Relaxed crystal structures

LiBa (Pm-3m), relaxed in r2SCAN:
{"group": "Pm-3m", "cell": {"a": 4.456}, "sites": [["Li", "1a", 0, 0, 0], ["Ba", "1b", 0.5, 0.5, 0.5]]}

NaLiBa2 (Pm-3m), relaxed in r2SCAN:
{"group": "Pm-3m", "cell": {"a": 9.178}, "sites": [["Li", "1a", 0, 0, 0], ["Li", "3d", 0.5, 0, 0], ["Na", "3c", 0, 0.5, 0.5], ["Na", "1b", 0.5, 0.5, 0.5], ["Ba", "8g", 0.2398, 0.2398, 0.2398]]}

LiSr (Pm-3m), relaxed in r2SCAN:
{"group": "Pm-3m", "cell": {"a": 4.275}, "sites": [["Li", "1a", 0, 0, 0], ["Sr", "1b", 0.5, 0.5, 0.5]]}

LiBa3 (Pm-3m), relaxed in r2SCAN:
{"group": "Pm-3m", "cell": {"a": 6.06}, "sites": [["Li", "1a", 0, 0, 0], ["Ba", "3c", 0, 0.5, 0.5]]}

LiSr2Mg (Pm-3m), relaxed in r2SCAN:
{"group": "Pm-3m", "cell": {"a": 8.468}, "sites": [["Li", "1a", 0, 0, 0], ["Li", "3d", 0.5, 0, 0], ["Mg", "3c", 0, 0.5, 0.5], ["Mg", "1b", 0.5, 0.5, 0.5], ["Sr", "8g", 0.2535, 0.2535, 0.2535]]}

LiCa2Mg (Pm-3m), relaxed in r2SCAN:
{"group": "Pm-3m", "cell": {"a": 7.987}, "sites": [["Li", "1a", 0, 0, 0], ["Li", "3d", 0.5, 0, 0], ["Mg", "3c", 0, 0.5, 0.5], ["Mg", "1b", 0.5, 0.5, 0.5], ["Ca", "8g", 0.252, 0.252, 0.252]]}

Li5Sr8In3 (Pm-3m), relaxed in r2SCAN:
{"group": "Pm-3m", "cell": {"a": 8.276}, "sites": [["Li", "1a", 0, 0, 0], ["Li", "3d", 0.5, 0, 0], ["In", "3c", 0, 0.5, 0.5], ["Li", "1b", 0.5, 0.5, 0.5], ["Sr", "8g", 0.2562, 0.2562, 0.2562]]}
